Relaxed crystal structures

LuBi (Fm-3m), relaxed in r2SCAN+rVV10:
{"group": "Fm-3m", "cell": {"a": 6.167}, "sites": [["Lu", "4a", 0, 0, 0], ["Bi", "4b", 0.5, 0.5, 0.5]]}

LuN (Fm-3m), relaxed in r2SCAN+rVV10:
{"group": "Fm-3m", "cell": {"a": 4.723}, "sites": [["Lu", "4a", 0, 0, 0], ["N", "4b", 0.5, 0.5, 0.5]]}

LuRuH (P4/mmm), relaxed in r2SCAN+rVV10:
{"group": "P4/mmm", "cell": {"a": 3.368, "c": 3.46}, "sites": [["Lu", "1d", 0.5, 0.5, 0.5], ["Ru", "1a", 0, 0, 0], ["H", "1b", 0, 0, 0.5]]}

Lu2TcAl (Fm-3m), relaxed in r2SCAN+rVV10:
{"group": "Fm-3m", "cell": {"a": 6.82}, "sites": [["Lu", "8c", 0.25, 0.25, 0.25], ["Tc", "4a", 0, 0, 0], ["Al", "4b", 0.5, 0.5, 0.5]]}

LuSc2Tc (Fm-3m), relaxed in r2SCAN+rVV10:
{"group": "Fm-3m", "cell": {"a": 6.861}, "sites": [["Sc", "8c", 0.25, 0.25, 0.25], ["Tc", "4a", 0, 0, 0], ["Lu", "4b", 0.5, 0.5, 0.5]]}

LuSc2Tc (P4/mmm), relaxed in r2SCAN+rVV10:
{"group": "P4/mmm", "cell": {"a": 3.301, "c": 8.045}, "sites": [["Tc", "1a", 0, 0, 0], ["Sc", "2h", 0.5, 0.5, 0.1851], ["Lu", "1b", 0, 0, 0.5]]}

LuRhZn2 (Fm-3m), relaxed in r2SCAN+rVV10:
{"group": "Fm-3m", "cell": {"a": 6.334}, "sites": [["Zn", "8c", 0.25, 0.25, 0.25], ["Rh", "4a", 0, 0, 0], ["Lu", "4b", 0.5, 0.5, 0.5]]}

LuTaC2 (R-3m), relaxed in r2SCAN+rVV10:
{"group": "R-3m", "cell": {"a": 3.244, "c": 16.261}, "sites": [["Lu", "3a", 0, 0, 0], ["Ta", "3b", 0, 0, 0.5], ["C", "6c", 0, 0, 0.2422]]}

LuTaC2 (P4/mmm), relaxed in r2SCAN+rVV10:
{"group": "P4/mmm", "cell": {"a": 3.265, "c": 4.568}, "sites": [["Lu", "1a", 0, 0, 0], ["Ta", "1d", 0.5, 0.5, 0.5], ["C", "1c", 0.5, 0.5, 0], ["C", "1b", 0, 0, 0.5]]}

LuZr2N (P3m1), relaxed in r2SCAN+rVV10:
{"group": "P3m1", "cell": {"a": 3.264, "c": 8.155}, "sites": [["Lu", "1a", 0, 0, 0], ["N", "1c", "2/3", "1/3", 0.1576], ["Zr", "1b", "1/3", "2/3", 0.3217], ["Zr", "1c", "2/3", "1/3", 0.6457]]}

LuZr2N (R3m), relaxed in r2SCAN+rVV10:
{"group": "R3m", "cell": {"a": 3.275, "c": 24.166}, "sites": [["Lu", "3a", 0, 0, 0], ["N", "3a", 0, 0, 0.3869], ["Zr", "3a", 0, 0, 0.7756], ["Zr", "3a", 0, 0, 0.2155]]}

Lu2RuZn (Fm-3m), relaxed in r2SCAN+rVV10:
{"group": "Fm-3m", "cell": {"a": 6.721}, "sites": [["Lu", "8c", 0.25, 0.25, 0.25], ["Ru", "4a", 0, 0, 0], ["Zn", "4b", 0.5, 0.5, 0.5]]}

LuTaC (R3m), relaxed in r2SCAN+rVV10:
{"group": "R3m", "cell": {"a": 3.259, "c": 15.776}, "sites": [["Lu", "3a", 0, 0, 0], ["Ta", "3a", 0, 0, 0.5063], ["C", "3a", 0, 0, 0.2395]]}

LuZrTcZn (P4mm), relaxed in r2SCAN+rVV10:
{"group": "P4mm", "cell": {"a": 3.372, "c": 6.62}, "sites": [["Tc", "1a", 0, 0, 0], ["Zr", "1b", 0.5, 0.5, 0.2128], ["Zn", "1a", 0, 0, 0.4637], ["Lu", "1b", 0.5, 0.5, 0.7395]]}

LuRuCH (Pmmm), relaxed in r2SCAN:
{"group": "Pmmm", "cell": {"a": 3.587, "b": 3.361, "c": 3.914}, "sites": [["Lu", "1h", 0.5, 0.5, 0.5], ["Ru", "1a", 0, 0, 0], ["H", "1b", 0.5, 0, 0], ["C", "1c", 0, 0, 0.5]]}

Lu2S (R-3m), relaxed in r2SCAN:
{"group": "R-3m", "cell": {"a": 3.648, "c": 18.142}, "sites": [["S", "3a", 0, 0, 0], ["Lu", "6c", 0, 0, 0.2439]]}

Lu2S (P-3m1), relaxed in r2SCAN:
{"group": "P-3m1", "cell": {"a": 3.653, "c": 6.104}, "sites": [["S", "1a", 0, 0, 0], ["Lu", "2d", "1/3", "2/3", 0.2748]]}

Lu2S (P-3m1), relaxed in PBEsol:
{"group": "P-3m1", "cell": {"a": 3.611, "c": 6.015}, "sites": [["S", "1a", 0, 0, 0], ["Lu", "2d", "1/3", "2/3", 0.2706]]}

LuTaC (P3m1), relaxed in r2SCAN+rVV10:
{"group": "P3m1", "cell": {"a": 3.233, "c": 5.338}, "sites": [["C", "1a", 0, 0, 0], ["Lu", "1b", "1/3", "2/3", 0.2787], ["Ta", "1c", "2/3", "1/3", 0.7943]]}

LuZrTcBe (P4mm), relaxed in r2SCAN:
{"group": "P4mm", "cell": {"a": 3.35, "c": 6.364}, "sites": [["Tc", "1a", 0, 0, 0], ["Zr", "1b", 0.5, 0.5, 0.2224], ["Be", "1a", 0, 0, 0.445], ["Lu", "1b", 0.5, 0.5, 0.7248]]}

LuZrReZn (P4mm), relaxed in r2SCAN+rVV10:
{"group": "P4mm", "cell": {"a": 3.38, "c": 6.634}, "sites": [["Re", "1a", 0, 0, 0], ["Zr", "1b", 0.5, 0.5, 0.2137], ["Zn", "1a", 0, 0, 0.4652], ["Lu", "1b", 0.5, 0.5, 0.7407]]}
